Relaxed structures from a DFT study of a free-standing (101) film of 8 cation layers cut from polar orthorhombic (Pca21) HfO2; polar axis c, with 3 HF taken up on each face per 36 Å² cell

They can include metastable forms, forms that only their symmetry keeps from distorting, and reference structures, such as a clean host or a free molecule. Many lattices were held, and may come from another functional. Learned potentials proposed many of the starting structures, and made any amorphous part.

A film (6 F, 6 H, 16 Hf and 32 O atoms), relaxed in r2SCAN+rVV10:
60
Lattice="5.0147 0 0 0 7.2581 0 0 0 31.2" pbc="T T F"
H 2.355 6.55 6.984
O 2.477 0.148 7.416
H 3.453 0.215 7.592
F 1.388 4.095 7.61
F 4.904 0.605 8.136
H 2.715 2.26 8.438
F 4.42 3.131 9.236
O 2.246 2.097 9.271
Hf 1.362 0.115 9.407
O 2.518 5.677 9.429
Hf 1.172 4.148 9.54
O 0.098 5.846 9.902
O 0.386 1.149 10.955
O 2.697 0.241 11.132
Hf 3.669 2.154 11.059
O 2.383 3.853 11.152
Hf 3.612 5.573 11.259
O 4.865 3.86 11.629
Hf 1.332 0.343 12.848
O 4.679 6.467 12.811
O 2.73 2.089 12.868
O 2.302 5.589 12.977
Hf 1.333 3.694 13.132
O 0.275 1.966 13.612
O 2.322 0.27 14.631
O 0.259 4.527 14.652
Hf 3.648 5.741 14.682
O 2.652 3.683 14.828
Hf 3.688 1.839 14.947
O 4.713 0.071 15.473
O 2.58 5.661 16.395
O 4.735 2.623 16.528
Hf 1.35 3.855 16.538
O 2.338 1.792 16.68
Hf 1.281 7.229 16.805
O 0.232 5.42 17.313
O 2.442 3.828 18.238
O 0.21 0.663 18.417
Hf 3.658 1.972 18.36
O 2.62 7.099 18.511
Hf 3.746 5.363 18.689
O 4.756 3.512 19.231
O 2.395 1.876 19.903
Hf 1.348 0.054 20.242
O 4.703 6.053 20.34
O 2.247 5.285 20.403
Hf 1.297 3.415 20.586
O 0.227 1.613 21.165
O 2.621 0.111 21.845
O 2.892 3.327 22.016
Hf 3.54 5.408 22.099
O 0.289 4.22 22.294
Hf 3.811 1.581 22.564
H 0.947 4.498 22.967
O 4.678 6.859 23.115
F 2.255 5.378 23.621
H 0.505 6.706 23.564
F 0.076 2.063 24.08
F 2.356 1.629 24.216
H 1.341 1.84 24.167

A film (6 F, 6 H, 16 Hf and 32 O atoms), relaxed in r2SCAN+rVV10:
60
Lattice="5.0147 0 0 0 7.2581 0 0 0 31.5" pbc="T T F"
H 1.86 2.002 6.996
O 2.094 1.061 7.152
F 1.628 3.711 7.191
H 3.063 1.078 7.29
H 2.862 6.049 7.586
F 4.586 0.727 8.111
O 2.299 6.014 8.363
F 4.562 3.197 8.954
Hf 1.352 4.213 9.076
Hf 1.222 0.385 9.158
O 2.025 2.251 9.481
O 0.22 5.829 9.653
O 2.739 4.425 10.489
Hf 3.622 2.445 10.752
O 2.512 0.094 10.918
O 0.018 0.895 10.906
Hf 3.952 5.878 11.206
O 4.994 3.882 11.489
O 2.436 2.43 12.34
Hf 1.393 0.557 12.639
O 2.635 5.419 12.925
O 0.097 6.209 12.887
Hf 1.212 3.925 13.099
O 0.237 1.995 13.532
O 2.747 0.477 14.144
Hf 3.7 5.837 14.63
O 2.546 3.507 14.848
O 0.078 4.311 14.797
Hf 3.893 1.946 15.032
O 4.853 0.05 15.501
O 2.34 5.812 16.105
Hf 1.393 3.898 16.524
O 2.543 1.55 16.752
O 5.004 2.397 16.751
Hf 1.186 0.01 17.005
O 0.223 5.343 17.45
O 2.723 3.85 18.037
Hf 3.688 1.963 18.461
O 0.065 0.46 18.693
O 2.522 6.849 18.674
Hf 3.867 5.312 18.923
O 4.786 3.408 19.497
O 2.299 1.845 19.914
Hf 1.377 7.186 20.407
O 2.335 5.017 20.584
O 4.82 5.874 20.649
Hf 1.243 3.242 20.917
O 0.291 1.43 21.483
O 2.731 7.207 21.894
O 2.873 3.122 22.315
Hf 3.555 5.245 22.282
O 0.281 4.09 22.627
Hf 3.81 1.421 22.855
H 0.899 4.405 23.316
F 4.649 6.67 23.364
F 2.35 5.346 23.863
O 2.344 0.848 24.436
F 4.962 1.881 24.38
H 2.17 7.146 24.416
H 1.459 1.282 24.504

A film (6 F, 6 H, 16 Hf and 32 O atoms), relaxed in r2SCAN+rVV10:
60
Lattice="5.0147 0 0 0 7.2581 0 0 0 31.5" pbc="T T F"
H 1.855 2.002 7
O 2.09 1.06 7.156
F 1.625 3.71 7.192
H 3.059 1.079 7.297
H 2.842 6.049 7.573
F 4.579 0.731 8.124
O 2.294 6.013 8.361
F 4.558 3.199 8.956
Hf 1.349 4.213 9.078
Hf 1.22 0.384 9.162
O 2.022 2.251 9.484
O 0.218 5.829 9.657
O 2.736 4.426 10.49
Hf 3.62 2.445 10.753
O 2.509 0.093 10.92
O 0.015 0.894 10.911
Hf 3.949 5.878 11.209
O 4.991 3.882 11.491
O 2.433 2.431 12.34
Hf 1.389 0.558 12.64
O 2.635 5.418 12.927
O 0.098 6.207 12.89
Hf 1.208 3.927 13.101
O 0.234 1.996 13.532
O 2.746 0.478 14.144
Hf 3.698 5.839 14.632
O 2.54 3.506 14.85
O 0.072 4.309 14.798
Hf 3.891 1.948 15.032
O 4.851 0.052 15.499
O 2.335 5.813 16.104
Hf 1.388 3.9 16.525
O 2.541 1.55 16.752
O 5.003 2.395 16.752
Hf 1.183 0.012 17.004
O 0.217 5.345 17.446
O 2.72 3.851 18.036
Hf 3.685 1.964 18.46
O 0.06 0.459 18.691
O 2.516 6.848 18.673
Hf 3.863 5.314 18.92
O 4.784 3.41 19.494
O 2.296 1.844 19.913
Hf 1.373 7.185 20.406
O 2.331 5.017 20.582
O 4.815 5.874 20.647
Hf 1.24 3.243 20.914
O 0.286 1.43 21.477
O 2.725 7.207 21.894
O 2.869 3.122 22.313
Hf 3.551 5.245 22.28
O 0.278 4.091 22.624
Hf 3.808 1.421 22.851
H 0.893 4.399 23.317
F 4.649 6.672 23.356
F 2.353 5.346 23.866
O 2.348 0.849 24.438
F 4.967 1.882 24.37
H 2.178 7.146 24.421
H 1.461 1.28 24.5
